Relaxed crystal structures

Cs2NiO4 (Pnma), relaxed in r2SCAN:
{"group": "Pnma", "cell": {"a": 8.399, "b": 6.274, "c": 11.019}, "sites": [["Cs", "4c", 0.6638, 0.25, 0.407], ["Cs", "4c", -0.0151, 0.25, 0.6935], ["Ni", "4c", 0.2395, 0.25, 0.418], ["O", "4c", 0.0428, 0.25, 0.4091], ["O", "4c", 0.3015, 0.25, 0.5614], ["O", "8d", 0.3123, 0.0343, 0.3501]]}

Mg2NiO4 (P4122), relaxed in r2SCAN:
{"group": "P4_122", "cell": {"a": 5.872, "c": 8.074}, "sites": [["Mg", "4a", 0, 0.2563, 0], ["Ni", "4b", 0.5, 0.2581, 0], ["Mg", "4c", 0.249, 0.249, 0.375], ["O", "8d", -0.0377, 0.7292, 0.2469], ["O", "8d", 0.5184, 0.2688, 0.2308]]}

CdAu2O4 (I41/a), relaxed in r2SCAN:
{"group": "I4_1/a", "origin": 2, "cell": {"a": 5.941, "c": 10.09}, "sites": [["Cd", "4b", 0, 0.25, 0.625], ["Au", "8c", 0, 0, 0], ["O", "16f", 0.2982, 0.0866, 0.0781]]}

Cs2CoO4 (Pnma), relaxed in r2SCAN:
{"group": "Pnma", "cell": {"a": 8.481, "b": 6.199, "c": 11.122}, "sites": [["Cs", "4c", 0.655, 0.25, 0.4069], ["Cs", "4c", -0.0081, 0.25, 0.6937], ["Co", "4c", 0.2297, 0.25, 0.4202], ["O", "4c", 0.0336, 0.25, 0.3975], ["O", "4c", 0.3091, 0.25, 0.5596], ["O", "8d", 0.2996, 0.0318, 0.3538]]}

Cd2PdO4 (P4122), relaxed in r2SCAN:
{"group": "P4_122", "cell": {"a": 6.518, "c": 8.717}, "sites": [["Cd", "4a", 0, 0.2559, 0], ["Pd", "4b", 0.5, 0.2646, 0], ["Cd", "4c", 0.2459, 0.2459, 0.375], ["O", "8d", -0.0496, 0.7203, 0.242], ["O", "8d", 0.521, 0.2755, 0.2303]]}

PbZn2O4 (P4122), relaxed in r2SCAN+U:
{"group": "P4_122", "cell": {"a": 6.248, "c": 8.79}, "sites": [["Zn", "4a", 0, 0.2202, 0], ["Pb", "4b", 0.5, 0.2254, 0], ["Zn", "4c", 0.2539, 0.2539, 0.375], ["O", "8d", 0.0005, 0.7562, 0.2609], ["O", "8d", 0.5236, 0.2471, 0.2482]]}

PbZn2O4 (Cmmm), relaxed in r2SCAN+U:
{"group": "Cmmm", "cell": {"a": 6.005, "b": 8.945, "c": 3.197}, "sites": [["Pb", "2a", 0, 0, 0], ["Zn", "4f", 0.25, 0.25, 0.5], ["O", "4i", 0, 0.2414, 0], ["O", "4h", 0.2409, 0, 0.5]]}

PbZn2O4 (Cmmm), relaxed in r2SCAN:
{"group": "Cmmm", "cell": {"a": 5.877, "b": 8.929, "c": 3.346}, "sites": [["Pb", "2a", 0, 0, 0], ["Zn", "4j", 0, 0.3386, 0.5], ["O", "4i", 0, 0.2352, 0], ["O", "4h", 0.2561, 0, 0.5]]}

Zn2NiO4 (Cmmm), relaxed in r2SCAN:
{"group": "Cmmm", "cell": {"a": 5.257, "b": 8.833, "c": 3.027}, "sites": [["Ni", "2a", 0, 0, 0], ["Zn", "4j", 0, 0.3343, 0.5], ["O", "4i", 0, 0.206, 0], ["O", "4h", 0.2396, 0, 0.5]]}

Zn2NiO4 (C2/m), relaxed in r2SCAN:
{"group": "C2/m", "cell": {"a": 10.114, "b": 17.484, "c": 5.849, "beta": 125.24}, "sites": [["Ni", "4g", 0, 0.1638, 0], ["Ni", "8j", 0.2442, 0.0816, 0.0038], ["Zn", "2b", 0, 0.5, 0], ["Zn", "4e", 0.25, 0.25, 0], ["Zn", "2d", 0, 0.5, 0.5], ["Zn", "4h", 0, 0.1692, 0.5], ["Zn", "4i", 0.1184, 0, 0.3686], ["Zn", "8j", 0.1186, 0.3355, 0.348], ["O", "4i", 0.2491, 0, 0.2223], ["O", "8j", 0.2581, 0.3434, 0.2221], ["O", "8j", -0.0179, 0.0896, 0.2125], ["O", "8j", -0.0308, 0.42, 0.2211], ["O", "8j", 0, 0.2394, 0.2267], ["O", "4i", 0.2409, 0, 0.7853], ["O", "8j", 0.2699, 0.3419, 0.7816]]}
